Relaxed point defects in Sr4Ti3O10 (I4/mmm)

Each is one defect in a periodic cell, named by the atoms that it adds and removes. Nearby atoms may have rearranged, and its site needn't be the most stable one. Unless it was free, the lattice is the bulk crystal's, which may come from another functional.

One interstitial Ga atom (GaO50Sr20Ti15, charge +3), loosely relaxed in r2SCAN:
86
Lattice="7.8094 3.9047 0 3.9047 -7.8094 0 1.9523 1.9523 -14.0729" pbc="T T T"
O 11.734 -1.955 -14.06
O 5.863 -3.92 -14.017
O 9.759 0.012 -14.02
Ti 1.973 1.951 -14.029
O 7.816 1.957 -14.007
Sr 7.82 -3.89 -12.168
O 9.763 -1.97 -12.154
Sr 3.923 -0.011 -12.164
Sr 7.791 -0.037 -12.204
Sr 11.714 -0.014 -12.165
Sr 7.821 3.93 -12.198
O 5.971 -5.928 -12.127
O 5.76 -1.925 -12.125
O 5.781 1.936 -12.104
O 9.841 2.012 -12.108
O 7.801 -2.004 -10.279
Ti 9.767 -1.953 -10.25
O 11.731 -1.908 -10.283
O 7.814 1.952 -10.292
O 5.865 -3.915 -10.237
O 9.786 -3.916 -10.178
Ti 5.811 -1.993 -10.163
O 9.738 0.008 -10.205
Ti 5.903 1.943 -10.236
Ti 9.718 1.96 -10.236
Ti 5.911 -5.832 -10.128
O 5.844 -0.003 -10.143
O 9.783 3.902 -10.118
O 3.858 -1.975 -10.017
O 3.959 1.962 -9.995
Sr 7.815 -0.289 -8.566
Sr 7.8 4.19 -8.562
Sr 3.888 -3.932 -8.385
Sr 7.819 -3.874 -8.392
Sr 3.914 -0.014 -8.379
O 5.784 -5.808 -8.2
O 5.923 -1.999 -8.208
O 9.764 -1.949 -8.231
O 9.424 1.931 -8.035
O 6.238 1.951 -8.03
Ga 7.834 1.944 -7.049
O 7.831 0.354 -6.055
O 7.831 3.534 -6.064
O 7.776 -3.981 -5.892
O 3.94 -3.833 -5.882
O 3.902 -0.002 -5.859
Sr 5.883 -5.869 -5.704
Sr 5.834 -1.961 -5.707
Sr 9.772 -1.94 -5.713
Sr 2.235 -1.958 -5.517
Sr 5.592 1.951 -5.534
O 3.927 -5.911 -4.093
O 7.798 -1.906 -4.093
O 9.766 -3.888 -3.954
Ti 3.944 -3.965 -3.924
O 5.865 -3.908 -3.875
Ti 7.788 -3.857 -3.949
O 1.959 -0.024 -3.889
Ti 3.917 -0.001 -3.869
O 5.872 0.017 -3.937
Ti 7.814 0.039 -3.861
O 9.762 -0.021 -3.922
O 3.957 -1.963 -3.806
O 7.816 1.947 -3.794
O 3.867 1.962 -3.814
Ti 7.811 3.861 -3.838
O 3.901 -4.022 -1.969
O 7.838 -3.798 -1.966
O 7.778 -0.089 -1.981
O 7.79 3.986 -1.991
Sr 5.872 -5.859 -1.922
Sr 1.983 -1.972 -1.889
Sr 5.842 -1.97 -1.926
Sr 9.773 -1.957 -1.921
O 3.966 0.005 -1.934
Sr 5.845 1.972 -1.894
O 1.967 -0.009 -0.067
O 9.75 -0.003 -0.058
O 7.81 1.945 -0.085
O 7.815 -5.851 -0.027
Ti 3.901 -3.927 -0.005
O 5.852 -3.912 -0.002
Ti 7.815 -3.897 -0.037
O 3.915 -1.963 -0.035
Ti 3.909 -0.005 -0.031
Ti 7.816 -0.008 -0.011

One interstitial Ga atom (GaO50Sr20Ti15, charge +1), loosely relaxed in r2SCAN:
86
Lattice="7.8094 3.9047 0 3.9047 -7.8094 0 1.9523 1.9523 -14.0729" pbc="T T T"
O 9.759 -3.905 -14.041
O 3.92 1.949 -14.027
O 11.689 1.941 -14
Ti 5.881 1.952 -14.05
O 9.768 3.891 -14.031
O 5.807 -5.861 -12.162
Sr 7.813 -3.916 -12.192
O 5.856 -1.961 -12.159
O 9.736 -1.914 -12.155
Sr 3.908 0.016 -12.187
Sr 7.778 -0.041 -12.211
Sr 11.702 -0.028 -12.222
Sr 7.798 3.943 -12.204
O 6.023 1.931 -12.096
O 9.55 1.933 -12.074
O 5.817 -3.909 -10.255
O 7.775 -2.064 -10.257
O 3.849 -1.956 -10.286
Ti 9.723 -1.938 -10.262
O 11.665 -1.838 -10.252
O 3.881 1.952 -10.318
Ti 5.874 -5.839 -10.241
O 9.809 -3.908 -10.196
Ti 5.786 -1.998 -10.249
O 5.87 -0.025 -10.177
Ti 9.724 1.949 -10.234
O 9.672 3.911 -10.169
O 9.632 0.011 -10.147
Ti 5.85 1.949 -10.071
O 7.807 1.958 -9.66
Sr 7.754 -3.961 -8.416
Sr 3.893 -3.854 -8.408
Sr 7.677 -0.536 -8.399
Sr 3.867 -0.004 -8.404
Sr 7.732 4.442 -8.413
O 5.857 -5.795 -8.243
O 5.772 -2.047 -8.234
O 9.699 -1.944 -8.209
O 5.512 1.941 -8.215
O 10.017 1.971 -8.106
Ga 8.19 1.949 -7.651
O 3.943 -3.926 -5.87
O 7.796 -3.887 -5.892
O 7.767 -0.293 -5.894
O 3.952 -0.023 -5.876
O 7.848 4.184 -5.903
Sr 5.895 -5.844 -5.712
Sr 5.847 -1.996 -5.69
Sr 9.769 -1.948 -5.693
Sr 5.792 1.927 -5.737
Sr 2.206 -1.942 -5.556
O 7.85 1.945 -4.123
Ti 7.832 -3.893 -3.966
Ti 7.834 -0.01 -4.023
Ti 7.842 3.894 -4.02
Ti 3.947 -3.957 -3.923
O 5.874 -3.93 -3.872
O 9.787 -3.924 -3.938
O 3.975 -1.956 -3.854
O 1.977 -0.01 -3.914
Ti 3.951 0.022 -3.899
O 5.89 0.023 -3.87
O 9.778 -0.004 -3.944
O 3.922 1.95 -3.917
O 3.924 -5.856 -3.806
O 7.825 -1.979 -3.811
O 7.831 -3.959 -1.963
Sr 5.855 -1.95 -1.956
Sr 9.773 -1.964 -1.965
O 7.873 0.078 -1.974
Sr 5.87 1.955 -1.966
O 7.837 3.805 -1.977
Sr 5.879 -5.887 -1.947
O 3.844 -3.887 -1.944
Sr 1.984 -1.942 -1.937
O 3.881 0.024 -1.949
O 3.904 -5.873 -0.053
Ti 7.806 -3.909 -0.081
O 5.862 -0.002 -0.1
Ti 7.803 0.006 -0.098
Ti 7.815 3.891 -0.063
Ti 3.896 -3.915 -0.047
O 5.846 -3.906 -0.043
O 9.758 -3.911 -0.034
O 3.894 -1.954 -0.007
O 7.804 -1.947 -0.047
